Relaxed structures: amorphous Mo58Ti16P14Nb12

A learned potential made each cell by melting and quenching, and DFT then relaxed it at 0 K.

A cell of the glass, with its volume free (58 Mo, 12 Nb, 14 P and 16 Ti atoms), relaxed in r2SCAN:
100
Lattice="11.6545 0 0 0 11.6545 0 0 0 11.6545" pbc="T T T"
Mo 11.646 6.607 0.11
P 10.613 11.499 0.105
Mo 6.756 4.157 0.176
Mo 0.778 9.385 0.293
Nb 1.31 0.466 0.66
Nb 3.422 9.515 0.659
Mo 6.601 10.174 0.727
Nb 4.017 0.873 0.755
Mo 10.819 2.267 0.866
Mo 6.637 1.298 1.045
P 2.018 5.301 1.026
Mo 4.505 6.2 1.059
Mo 9.367 6.266 1.1
Mo 2.005 2.808 1.65
Mo 8.885 0.461 1.752
Mo 2.091 7.489 2.087
Nb 8.721 3.434 2.192
Mo 5.452 3.68 2.306
Ti 11.558 4.662 2.344
Mo 7.097 5.825 2.253
Nb 5.557 8.243 2.26
Ti 8.454 8.411 2.257
Ti 10.888 10.572 2.511
Mo 11.18 7.904 2.57
Mo 1.979 10.554 2.77
P 5.175 1.437 3.052
Mo 3.043 4.659 3.147
Mo 4.549 10.725 3.089
Mo 11.612 1.838 3.225
Mo 7.368 10.626 3.278
Mo 2.9 1.26 3.683
Mo 9.501 6.001 3.833
Mo 7.328 1.802 3.946
Mo 3.319 8.564 4.034
Mo 4.898 6.121 4.086
Mo 1.193 6.219 4.214
Mo 9.752 0.286 4.404
Mo 7.215 4.388 4.581
Mo 7.2 7.296 4.552
Mo 0.474 9.299 4.642
Mo 1.421 3.281 4.789
Ti 9.303 8.925 4.839
Mo 9.94 3.584 4.926
Mo 4.645 3.24 4.961
Mo 0.907 0.209 5.183
Mo 5.519 0.407 5.316
P 10.984 7.264 5.304
Mo 5.895 9.364 5.318
P 7.884 10.862 5.689
Ti 3.208 10.461 5.905
P 4.261 7.546 6.026
Ti 8.542 1.564 6.292
Nb 2.898 5.042 6.252
Mo 11.514 5.105 6.309
Ti 1.768 7.668 6.391
Mo 3.054 1.852 6.526
Mo 11.342 2.035 6.568
Ti 9.025 6.299 6.663
Mo 10.29 10.75 6.692
P 8.133 4.042 6.769
Nb 5.954 5.635 6.8
Mo 6.203 2.474 6.945
P 0.983 9.986 7.013
Mo 7.956 8.733 7.192
Mo 10.981 8.243 7.586
Mo 5.149 8.993 7.922
Mo 6.923 11.347 7.898
Mo 1.357 3.385 7.994
Mo 4.345 0.162 8.106
Ti 1.534 0.449 8.096
Mo 4.371 3.558 8.2
Mo 3.763 6.743 8.27
Ti 10.147 3.83 8.369
Mo 9.901 0.832 8.486
P 7.763 1.872 8.73
Nb 0.722 6.04 8.661
P 6.859 7.003 8.862
P 9.284 9.831 8.879
Nb 2.438 9.219 8.998
Ti 7.521 4.522 9.127
P 2.742 4.756 9.48
Ti 9.365 7.037 9.553
Nb 11.523 10.612 9.609
Mo 11.528 1.971 9.912
P 0.151 8.101 9.94
Ti 7.21 9.211 9.885
Mo 2.811 2.024 9.97
Mo 5.797 2.163 10.038
Mo 5.19 5.402 9.972
Mo 5.209 11.06 10.357
P 2.656 11.246 10.352
Mo 4.896 8.143 10.509
Nb 8.184 11.612 10.545
Mo 2.568 6.861 10.818
Mo 8.719 2.45 10.864
Ti 0.905 4.003 10.985
Mo 9.911 4.536 11.065
Ti 7.122 7.053 11.475
Nb 9.708 9.075 11.539
Ti 3.837 3.898 11.609

A cell of the glass, with its volume free (58 Mo, 12 Nb, 14 P and 16 Ti atoms), relaxed in r2SCAN:
100
Lattice="11.6733 0 0 0 11.6733 0 0 0 11.6733" pbc="T T T"
Nb 9.717 3.277 0.353
Ti 4.559 5.525 0.37
Mo 8.398 10.525 0.703
P 0.661 0.061 0.846
Mo 0.907 2.479 0.786
Mo 9.983 8.022 0.751
Nb 7.018 4.24 1.021
Mo 6.932 7.253 0.985
P 4.297 10.605 1.248
Mo 0.803 7.714 1.322
Mo 4.068 3.091 1.628
Ti 2.281 5.027 1.731
Nb 3.986 8.075 1.711
Mo 5.697 0.861 1.786
Ti 2.734 0.766 1.933
Mo 10.617 10.414 1.959
Mo 8.296 1.102 2.079
Mo 9.83 5.783 2.069
Mo 1.731 9.963 2.148
P 11.596 4.104 2.234
Mo 6.425 9.903 2.352
P 8.797 3.36 2.82
Mo 5.171 5.579 2.82
Ti 10.834 1.524 2.88
Mo 8.554 8.327 3.112
Mo 6.266 2.953 3.35
P 6.228 7.641 3.441
Mo 7.785 5.547 3.57
P 3.031 6.456 3.63
Mo 11.248 8.372 3.556
Nb 1.543 2.869 3.705
Mo 4.198 10.456 3.701
Mo 8.824 10.857 3.811
Ti 0.637 5.906 3.887
Mo 4.14 1.424 4.046
Mo 2.094 8.574 4.158
Mo 6.731 0.285 4.545
P 11.221 11.008 4.458
Mo 3.613 4.241 4.557
Mo 10.509 4.151 4.643
P 9.84 6.574 4.61
Mo 2.031 11.484 4.77
Ti 8.447 2.548 5.215
Mo 6.319 9.431 5.2
Mo 6.176 4.666 5.414
Ti 4.713 7.092 5.453
Mo 7.62 7.248 5.748
Mo 9.624 8.87 5.738
Nb 0.017 1.558 5.915
Mo 5.441 2.303 6.054
Mo 1.33 4.323 6.127
Mo 2.791 1.978 6.199
Mo 2.137 6.771 6.232
Mo 0.472 9.542 6.205
Mo 3.366 9.239 6.443
Ti 9.648 11.605 6.399
Mo 8.636 4.955 6.522
Nb 4.825 11.365 6.625
Nb 11.149 6.688 6.883
P 7.446 1.008 6.957
P 10.871 3.85 7.155
Mo 7.664 10.152 7.269
Ti 4.028 4.403 7.427
P 6.143 6.037 7.384
Ti 1.943 11.31 7.62
Nb 6.831 3.409 8
Mo 5.913 8.481 7.986
Mo 1.386 2.523 8.192
Mo 3.72 7.09 8.215
Mo 10.512 9.361 8.203
Ti 8.45 7.168 8.331
Nb 9.249 2.226 8.511
Mo 11.234 0.209 8.564
Mo 3.79 1.586 8.662
Ti 1.234 5.362 8.737
Ti 1.52 8.519 8.755
Mo 6.112 0.547 8.958
Mo 3.915 10.286 9.14
Mo 9.929 4.948 9.171
Mo 8.792 11.351 9.396
P 3.716 5.266 9.788
Ti 6.163 5.592 9.763
Mo 11.014 7.268 9.91
Mo 11.531 2.952 9.993
Mo 8.74 9.018 10.23
Mo 1.619 0.59 10.278
P 7.882 3.802 10.296
P 6.794 7.789 10.274
Nb 5.237 3.164 10.537
Mo 4.369 7.897 10.6
Mo 2.466 3.506 10.795
Ti 11.387 9.941 10.877
Mo 2.118 6.73 11.01
Mo 4.206 0.833 11.12
Nb 7.385 1.396 11.104
Mo 8.648 6.116 11.119
Nb 6.076 10.147 11.106
Mo 2.629 10.011 11.346
Mo 10.31 0.731 11.397
Ti 0.014 5.317 11.605

A cell of the glass, with its volume free (58 Mo, 12 Nb, 14 P and 16 Ti atoms), relaxed in r2SCAN:
100
Lattice="11.656 0 0 0 11.656 0 0 0 11.656" pbc="T T T"
Mo 1.14 2.926 0.016
Mo 3.441 4.332 0.005
Mo 3.819 7.017 0.27
Mo 7.904 2.856 0.401
Mo 8.988 8.58 0.375
Mo 4.243 9.443 0.81
Mo 11.579 10.028 0.875
Mo 4.642 0.408 1.089
Nb 6.909 10.12 1.058
Mo 1.92 0.232 1.271
Mo 10.723 1.253 1.418
Mo 10.836 4.596 1.353
Mo 1.458 5.66 1.374
Mo 6.264 7.335 1.386
P 3.019 2.369 1.481
P 9.283 6.45 1.712
Nb 5.407 2.986 1.903
P 4.832 5.426 1.858
Ti 1.967 8.625 1.885
Mo 7.477 4.898 2.041
Mo 7.656 0.903 2.206
Mo 9.555 10.383 2.374
Nb 11.239 7.584 2.748
Ti 9.439 3.065 2.813
Ti 0.729 2.46 2.884
Mo 8.151 8.153 2.96
Mo 3.07 4.337 3.165
P 5.775 9.059 3.154
Mo 0.674 10.977 3.313
Ti 3.612 10.477 3.374
P 5.595 0.95 3.482
Ti 4.056 7.365 3.508
P 1.706 6.539 3.662
Mo 3.117 1.379 3.826
Mo 9.859 0.629 4.049
Mo 7.333 2.95 4.131
Mo 5.922 5.378 4.066
Ti 9.25 5.828 4.192
Mo 0.175 4.683 4.279
Nb 7.272 10.788 4.358
Ti 9.898 9.107 4.745
Nb 1.663 8.742 4.877
P 2.075 3.224 5.049
Mo 7.072 7.621 5.101
Mo 5.038 3.209 5.24
Mo 9.869 2.908 5.374
Mo 0.447 1.49 5.498
Mo 5.072 9.436 5.609
Mo 4.883 0.475 5.723
Nb 2.829 5.474 5.746
P 11.578 10.795 5.669
Mo 2.43 11.06 5.886
Mo 0.07 6.866 5.961
Ti 7.729 4.633 6.402
P 10.258 4.995 6.415
Mo 5.337 6.277 6.43
P 8.048 9.411 6.512
Ti 7.342 1.915 6.615
Nb 9.274 0.032 6.679
Mo 9.025 7.095 6.826
Mo 3.445 8.06 6.932
Ti 2.667 1.905 7.069
Mo 0.73 4.037 7.083
Nb 10.483 9.356 7.418
Mo 6.568 11.082 7.452
Mo 5.246 4.114 7.786
Nb 10.115 2.597 7.979
Mo 0.72 11.638 8.031
Mo 6.165 8.621 8.083
Mo 1.431 9.067 8.057
Mo 3.771 10.909 8.094
Mo 5.075 1.656 8.197
Mo 1.983 6.364 8.249
Mo 9.819 5.263 8.821
Ti 7.055 6.092 8.753
P 11.429 7.275 8.869
P 9.969 0.046 9.094
P 0.831 2.497 9.127
Mo 4.367 6.193 9.119
Mo 7.634 3.645 9.24
Mo 2.934 3.796 9.166
Mo 7.753 1.192 9.272
Mo 8.955 7.805 9.357
Mo 3.786 8.564 9.658
Mo 7.957 10.112 9.732
Nb 10.988 9.567 10.036
Mo 2.873 1.218 10.106
Ti 0.686 5.065 10.118
Mo 5.302 10.984 10.098
Mo 6.34 8.038 10.64
Ti 0.166 0.624 10.688
Nb 5.271 2.407 10.675
Nb 2.174 10.387 10.653
Ti 10.178 3.15 10.756
Mo 1.547 7.723 10.754
Ti 5.981 5.068 11.244
Mo 8.446 5.685 11.207
Mo 10.83 6.904 11.365
P 6.875 0.668 11.502
Ti 9.284 11.562 11.565

A cell of the glass, with its volume free (58 Mo, 12 Nb, 14 P and 16 Ti atoms), relaxed in r2SCAN:
100
Lattice="11.654 0 0 0 11.654 0 0 0 11.654" pbc="T T T"
Ti 3.305 10.968 0.029
Mo 0.233 11.156 0.055
Mo 6.055 10.624 0.227
Mo 2.258 4.237 0.28
Mo 9.636 7.267 0.813
P 4.188 8.765 0.856
P 11.617 8.822 0.939
Nb 9.181 10.339 0.878
Mo 7.256 1.055 1.049
Mo 6.939 3.566 1.093
Mo 11.462 2.245 1.173
Nb 4.284 1.826 1.292
Mo 6.842 8.339 1.278
Mo 11.216 5.104 1.454
Mo 2.065 6.757 1.688
Mo 4.343 4.634 1.818
Mo 9.17 3.332 2.142
Mo 1.839 0.218 2.248
Ti 7.563 5.871 2.216
Mo 2.164 9.411 2.377
Nb 1.869 2.964 2.585
Nb 4.96 10.46 2.558
Ti 4.333 7.174 2.704
Mo 10.901 10.544 2.886
Mo 11.572 7.769 3.126
Mo 8.825 8.37 3.183
Mo 9.329 1.098 3.278
Mo 7.618 10.692 3.267
Mo 6.314 1.683 3.41
P 0.892 5.46 3.449
P 4.165 2.916 3.633
P 0.136 1.085 3.725
Ti 9.951 5.799 3.804
Mo 5.653 4.888 4.027
Ti 3.669 0.526 4.085
Ti 11.256 3.434 4.083
Mo 6.172 8.035 4.064
Mo 8.179 3.6 4.531
Ti 2.84 4.732 4.734
P 7.739 6.205 4.714
Ti 1.921 7.644 4.708
Mo 3.867 9.371 4.753
Ti 1.007 10.51 5.092
P 4.315 6.758 5.161
Mo 1.978 1.953 5.33
Mo 10.518 8.486 5.341
Mo 5.843 10.879 5.337
Mo 9.258 10.695 5.424
Ti 7.663 1.03 5.615
Mo 0.139 5.94 5.751
Ti 5.159 2.501 5.9
Nb 7.725 8.536 5.916
Nb 10.516 1.615 6.106
P 10.096 4.142 6.128
Ti 6.13 5.684 6.578
Mo 3.573 11.449 6.672
Mo 9.146 6.229 6.877
P 2.559 9.211 6.942
P 3.173 3.68 6.956
Nb 2.639 6.214 7.017
P 1.032 0.523 7.108
Mo 7.667 3.257 7.103
Mo 0.712 3.504 7.127
Nb 4.989 8.46 7.162
Ti 0.37 8.296 7.416
Mo 10.704 10.614 7.606
Mo 5.961 0.844 7.911
Mo 7.392 10.176 7.856
P 9.479 8.45 8.019
Nb 8.928 0.929 8.209
Mo 2.856 1.703 8.404
Mo 5.146 3.397 8.463
Mo 0.19 6.003 8.509
Mo 7.202 7.441 8.544
Mo 9.834 3.653 8.579
Mo 4.886 6.219 9.007
Mo 2.568 7.782 9.029
Mo 7.401 4.952 9.099
Mo 1.531 10.622 9.106
Mo 4.02 10.619 9.077
Nb 11.582 1.375 9.195
Mo 2.603 4.806 9.288
Mo 9.61 6.441 9.751
Mo 7.365 2.591 9.951
P 10.036 11.032 10.037
Mo 7.527 11.47 10.126
Ti 5.342 8.689 10.209
Mo 10.944 8.79 10.178
Nb 0.113 3.934 10.332
Mo 5.118 1.164 10.433
P 3.493 2.845 10.43
Mo 8.182 8.895 10.433
Mo 5.229 4.283 10.993
Ti 0.765 6.575 11.051
Mo 1.858 1.4 11.219
Nb 9.548 1.61 11.242
Mo 6.993 6.385 11.206
Mo 2.078 8.828 11.218
Ti 3.812 6.552 11.372
Mo 9.257 4.537 11.458

A cell of the glass, with its volume free (58 Mo, 12 Nb, 14 P and 16 Ti atoms), relaxed in r2SCAN:
100
Lattice="11.6724 0 0 0 11.6724 0 0 0 11.6724" pbc="T T T"
Mo 5.468 1.626 0.121
Mo 1.334 11.381 0.072
Mo 10.997 6.048 0.437
Mo 2.325 6.465 0.404
Mo 10.238 11.054 0.649
Ti 7.94 9.506 0.763
Ti 4.22 4.222 0.856
Ti 0.526 8.701 0.869
Mo 1.555 3.957 0.952
Mo 7.032 3.297 1.184
P 6.3 5.634 1.302
Mo 5.428 10.888 1.36
Mo 3.144 1.076 1.607
Nb 4.843 7.596 1.714
Mo 0.618 1.656 1.798
Mo 9.917 7.938 1.963
Mo 3.089 10.061 2.107
Nb 9.494 2.417 2.195
Nb 7.581 0.444 2.296
P 0.61 6.625 2.409
Mo 11.234 4.388 2.52
Mo 8.6 5.075 2.502
Mo 5.128 2.146 2.793
Mo 0.689 10.848 2.756
Mo 7.585 7.284 2.921
P 10.198 0.24 3.039
Mo 2.939 6.239 3.134
Nb 2.601 3.534 3.346
Mo 5.441 4.734 3.485
Nb 6.203 9.386 3.467
Mo 9.206 9.827 3.67
Mo 0.646 8.507 3.917
P 3.712 8.597 3.918
Mo 2.376 0.883 4.158
Mo 7.363 3.179 4.193
Mo 4.592 11.279 4.154
Mo 11.662 1.93 4.332
Mo 10.038 6.77 4.442
P 6.401 1.111 4.577
Ti 10.101 3.9 4.873
Ti 0.778 5.626 4.894
Nb 5.369 6.908 4.891
Ti 8.907 1.131 5.046
Ti 11.411 11.121 5.181
Ti 4.342 2.475 5.382
P 3.517 4.973 5.431
Mo 2.356 10.178 5.385
Mo 8.001 5.652 5.46
P 10.447 8.841 5.53
Mo 7.832 8.377 5.585
Mo 7.004 10.85 5.715
Mo 2.529 7.429 5.761
Mo 1.508 3.372 5.958
Mo 4.902 9.046 6.214
Mo 5.913 4.514 6.403
Ti 1.735 0.819 6.75
Mo 9.448 10.579 6.809
Mo 10.733 1.899 6.874
Mo 8.351 3.277 6.928
Mo 6.28 1.591 7.012
P 0.422 7.219 7.107
Mo 10.802 5.023 7.421
Nb 4.503 11.272 7.504
Mo 4.17 6.376 7.605
Mo 6.612 7.043 7.636
Mo 1.801 5.32 7.702
Nb 9.555 7.599 7.704
Ti 0.021 9.707 7.668
Mo 7.195 9.745 7.947
Mo 3.825 3.042 7.958
Ti 2.444 8.803 8.049
Nb 8.41 0.828 8.292
Mo 0.99 2.642 8.554
Mo 7.994 5.265 8.781
P 5.491 4.73 8.857
Mo 4.803 8.906 9.035
Mo 2.274 11.428 9.01
Mo 11.277 0.372 9.236
Mo 9.872 3.045 9.162
P 4.733 1.372 9.376
P 3.072 7.037 9.678
Ti 0.572 7.166 9.66
Mo 9.318 10.377 9.677
Nb 6.912 2.867 9.766
P 10.032 5.964 9.789
Mo 7.46 8.287 9.934
Mo 3.143 4.609 10.026
P 0.542 9.71 10.139
Ti 6.561 11.249 10.125
Mo 0.412 4.496 10.227
Nb 5.365 6.472 10.63
Nb 2.431 2.072 10.78
Mo 10.084 8.363 10.854
Mo 3.995 11.166 10.859
Mo 8.55 1.1 11.241
Ti 2.947 8.858 11.217
Ti 11.125 2.157 11.316
P 5.601 9.082 11.366
Mo 9.322 4.053 11.458
Ti 8.183 6.461 11.655

A cell of the glass, with its volume free (58 Mo, 12 Nb, 14 P and 16 Ti atoms), relaxed in r2SCAN:
100
Lattice="11.6599 0 0 0 11.6599 0 0 0 11.6599" pbc="T T T"
Mo 7.412 3.328 0.02
Mo 10.064 1.153 0.315
Mo 4.931 4.557 0.29
Mo 10.279 7.795 0.409
Mo 0.976 3.091 0.648
Mo 7.489 11.608 0.589
P 0.956 7.408 0.749
Mo 7.395 8.368 0.696
Mo 2.812 0.336 1.015
Mo 0.227 10.181 1.042
P 7.017 5.829 1.079
Ti 5.173 10.452 1.209
Mo 10.17 3.505 1.259
Ti 2.786 8.882 1.292
Mo 5.337 1.796 1.464
Ti 5.097 7.329 1.847
Nb 2.524 5.646 1.925
Ti 11.269 5.636 2.042
Mo 0.396 1.027 2.093
P 9.363 11.568 2.24
P 4.028 3.623 2.331
Mo 9.182 9.212 2.379
Nb 7.795 2.06 2.52
Mo 8.788 6.61 2.663
Nb 5.955 4.913 3.104
Mo 0.285 7.991 3.09
P 4.442 0.192 3.164
Mo 6.945 11.261 3.182
Mo 2.681 1.893 3.26
Ti 2.197 10.633 3.283
Mo 0.453 3.493 3.633
Ti 9.257 4.073 3.699
Mo 4.571 9.511 3.773
Nb 11.204 10.6 3.755
Ti 10.108 1.487 3.851
Mo 6.935 8.691 3.909
Mo 2.799 7.56 4.032
P 1.159 5.794 4.191
Mo 5.284 2.088 4.438
Ti 3.271 4.402 4.513
P 7.121 3.551 4.653
Mo 5.198 6.767 4.774
Mo 9.559 8.15 4.92
Mo 10.484 5.669 5.004
Mo 7.589 6.132 5.126
Mo 1.052 1.259 5.154
Ti 8.746 10.534 5.223
Mo 8.008 1.567 5.595
Mo 6.155 11.119 5.576
Nb 3.574 0.047 5.68
Mo 1.91 9.426 5.656
P 10.541 3.017 5.798
P 11.199 9.755 6.032
Mo 1.13 4.315 6.26
Nb 0.313 7.282 6.341
Mo 4.595 8.787 6.267
Mo 3.092 2.657 6.433
Ti 5.411 4.209 6.367
Mo 10.382 0.404 6.459
Mo 3.045 6.357 6.456
Mo 8.242 4.223 6.708
Mo 7.16 8.67 6.819
Ti 9.131 6.795 7.194
Mo 6.02 1.667 7.41
Mo 6.309 6.309 7.689
P 3.185 10.133 7.77
Nb 0.237 1.944 7.875
Ti 10.775 4.631 7.904
Mo 0.892 10.823 7.937
Mo 9.94 9.283 8.005
Ti 8.045 11.154 7.968
Mo 8.991 2.277 8.091
Mo 5.384 10.936 8.124
P 1.248 5.806 8.326
Mo 2.889 0.888 8.445
Mo 2.136 8.036 8.421
P 4.206 2.911 8.675
Nb 3.858 5.4 8.934
Ti 4.778 8.264 8.856
Mo 1.68 3.516 9.227
Mo 8.526 4.999 9.231
Mo 10.825 7.276 9.224
Mo 10.482 0.085 9.295
Mo 6.365 3.713 9.272
Mo 8.103 7.988 9.476
Mo 8.004 1.174 10.067
Mo 10.496 3.091 10.245
Mo 6.533 9.956 10.246
Nb 0.71 9.121 10.416
Nb 3.226 10.418 10.415
Nb 5.344 0.967 10.462
Ti 6.234 6.453 10.529
Mo 0.866 0.796 10.571
Ti 0.317 5.469 10.851
Nb 9.471 10.07 10.941
Mo 3.222 2.179 11.033
Mo 3.097 7.086 11.035
P 2.647 4.632 11.199
P 4.897 8.575 11.381
Mo 9.079 5.693 11.517
